Relaxed surfaces of Ni5Sn (C2/m)

Miller indices refer to the conventional cell with roughly a = 8.0 Å, b = 3.7 Å, c = 5.2 Å, beta = 107.3°. A slab's termination, or an adsorbate's site, needn't be the most stable one. Unless it was free, the lattice is the bulk crystal's, which may come from another functional.

A (11-2) slab (20 Ni and 4 Sn atoms, net moment 6.4 μB), relaxed in RPBE:
24
Lattice="4.4683 0 0 -0.0428 7.9156 0 0 0 20.8633" pbc="T T F"
Sn 2.176 3.916 6.959
Ni 4.441 0.017 7.291
Ni 2.202 1.227 7.332
Ni 4.426 2.532 7.347
Ni 4.409 5.277 7.251
Ni 2.231 6.634 7.269
Ni 2.93 0.003 9.331
Ni 0.735 1.344 9.343
Ni 2.903 2.636 9.338
Ni 0.663 3.852 9.396
Ni 2.892 5.142 9.393
Sn 0.661 6.538 9.38
Sn 3.639 1.29 11.483
Ni 1.407 2.686 11.471
Ni 3.636 3.976 11.467
Ni 1.396 5.192 11.526
Ni 3.565 6.484 11.52
Ni 1.37 7.825 11.532
Ni 4.341 5.296 13.517
Ni 2.098 6.601 13.532
Ni 2.068 1.194 13.594
Ni 4.359 2.551 13.612
Ni 4.326 7.811 13.572
Sn 2.123 3.912 13.904

A (11-2) slab with H added as an adsorbate (1 H, 40 Ni and 8 Sn atoms, net moment 12.9 μB), relaxed in RPBE with the first 24 atoms held:
49
Lattice="-8.9366 0 0 -4.4255 -7.9156 0 0 0 20.8633" pbc="T T F"
Sn -6.717 -3.999 5.709
Sn -2.249 -3.999 5.709
Ni -8.921 -7.899 6.041
Ni -4.452 -7.899 6.041
Ni -8.953 -2.638 6.001
Ni -4.485 -2.638 6.001
Ni -6.663 -1.282 6.019
Ni -2.195 -1.282 6.019
Ni -11.16 -6.688 6.082
Ni -6.692 -6.688 6.082
Ni -8.936 -5.383 6.097
Ni -4.467 -5.383 6.097
Ni -10.432 -7.913 8.081
Ni -5.964 -7.913 8.081
Ni -8.159 -6.571 8.093
Ni -3.691 -6.571 8.093
Ni -10.459 -5.279 8.088
Ni -5.991 -5.279 8.088
Ni -8.23 -4.063 8.146
Ni -3.762 -4.063 8.146
Ni -10.47 -2.773 8.143
Ni -6.002 -2.773 8.143
Sn -8.233 -1.377 8.13
Sn -3.765 -1.377 8.13
Sn -9.725 -6.626 10.232
Sn -5.253 -6.624 10.242
Ni -7.485 -5.236 10.224
Ni -3.022 -5.23 10.227
Ni -9.728 -3.937 10.215
Ni -5.257 -3.946 10.221
Ni -7.5 -2.724 10.272
Ni -3.03 -2.721 10.276
Ni -5.328 -1.435 10.272
Ni -0.862 -1.427 10.266
Ni -7.527 -0.093 10.284
Ni -3.052 -0.083 10.289
Ni -11.264 -6.731 12.346
Ni -9.027 -2.614 12.26
Ni -4.555 -2.63 12.267
Ni -6.8 -1.318 12.277
Ni -2.339 -1.344 12.275
Ni -4.56 -0.11 12.319
Ni -6.792 -6.731 12.41
Ni -8.999 -5.379 12.362
Ni -4.551 -5.398 12.43
Ni -0.103 -0.103 12.356
Sn -6.781 -3.999 12.637
Sn -2.309 -4.023 12.651
H -5.262 -6.742 13.244

A (11-2) slab with H added as an adsorbate (1 H, 40 Ni and 8 Sn atoms, net moment 12.7 μB), relaxed in RPBE with the first 24 atoms held:
49
Lattice="-8.9366 0 0 -4.4255 -7.9156 0 0 0 20.8633" pbc="T T F"
Sn -6.717 -3.999 5.709
Sn -2.249 -3.999 5.709
Ni -8.921 -7.899 6.041
Ni -4.452 -7.899 6.041
Ni -8.953 -2.638 6.001
Ni -4.485 -2.638 6.001
Ni -6.663 -1.282 6.019
Ni -2.195 -1.282 6.019
Ni -11.16 -6.688 6.082
Ni -6.692 -6.688 6.082
Ni -8.936 -5.383 6.097
Ni -4.467 -5.383 6.097
Ni -10.432 -7.913 8.081
Ni -5.964 -7.913 8.081
Ni -8.159 -6.571 8.093
Ni -3.691 -6.571 8.093
Ni -10.459 -5.279 8.088
Ni -5.991 -5.279 8.088
Ni -8.23 -4.063 8.146
Ni -3.762 -4.063 8.146
Ni -10.47 -2.773 8.143
Ni -6.002 -2.773 8.143
Sn -8.233 -1.377 8.13
Sn -3.765 -1.377 8.13
Sn -9.724 -6.625 10.227
Sn -5.255 -6.63 10.244
Ni -7.482 -5.239 10.231
Ni -3.018 -5.226 10.22
Ni -9.724 -3.937 10.215
Ni -5.254 -3.939 10.216
Ni -7.494 -2.727 10.272
Ni -3.024 -2.714 10.286
Ni -5.329 -1.43 10.269
Ni -0.859 -1.433 10.261
Ni -7.529 -0.093 10.288
Ni -3.056 -0.094 10.279
Ni -11.292 -6.715 12.338
Ni -9.005 -2.627 12.258
Ni -4.558 -2.609 12.266
Ni -6.798 -1.317 12.281
Ni -2.332 -1.32 12.308
Ni -4.591 -0.1 12.315
Ni -0.093 -0.097 12.346
Ni -6.828 -6.712 12.379
Ni -9.006 -5.37 12.357
Ni -4.52 -5.339 12.358
Sn -6.771 -4.008 12.652
Sn -2.296 -3.992 12.65
H -1.583 -0.044 13.209

A (11-2) slab with H added as an adsorbate (1 H, 40 Ni and 8 Sn atoms, net moment 12.7 μB), relaxed in RPBE with the first 24 atoms held:
49
Lattice="-8.9366 0 0 -4.4255 -7.9156 0 0 0 20.8633" pbc="T T F"
Sn -6.717 -3.999 5.709
Sn -2.249 -3.999 5.709
Ni -8.921 -7.899 6.041
Ni -4.452 -7.899 6.041
Ni -8.953 -2.638 6.001
Ni -4.485 -2.638 6.001
Ni -6.663 -1.282 6.019
Ni -2.195 -1.282 6.019
Ni -11.16 -6.688 6.082
Ni -6.692 -6.688 6.082
Ni -8.936 -5.383 6.097
Ni -4.467 -5.383 6.097
Ni -10.432 -7.913 8.081
Ni -5.964 -7.913 8.081
Ni -8.159 -6.571 8.093
Ni -3.691 -6.571 8.093
Ni -10.459 -5.279 8.088
Ni -5.991 -5.279 8.088
Ni -8.23 -4.063 8.146
Ni -3.762 -4.063 8.146
Ni -10.47 -2.773 8.143
Ni -6.002 -2.773 8.143
Sn -8.233 -1.377 8.13
Sn -3.765 -1.377 8.13
Sn -9.713 -6.628 10.241
Sn -5.258 -6.629 10.237
Ni -7.482 -5.229 10.229
Ni -3.015 -5.229 10.218
Ni -9.724 -3.936 10.217
Ni -5.255 -3.936 10.216
Ni -7.494 -2.722 10.275
Ni -3.027 -2.719 10.278
Ni -5.329 -1.426 10.266
Ni -0.862 -1.43 10.272
Ni -7.521 -0.089 10.281
Ni -3.053 -0.095 10.271
Ni -11.291 -6.714 12.34
Ni -9.022 -2.611 12.267
Ni -4.57 -2.628 12.259
Ni -6.795 -1.312 12.279
Ni -2.322 -1.308 12.307
Ni -0.077 -0.101 12.318
Ni -6.828 -6.697 12.374
Ni -4.54 -5.365 12.357
Ni -9.024 -5.335 12.361
Ni -4.583 -0.101 12.354
Sn -6.779 -4 12.658
Sn -2.315 -3.988 12.651
H -3.093 -0.085 13.218
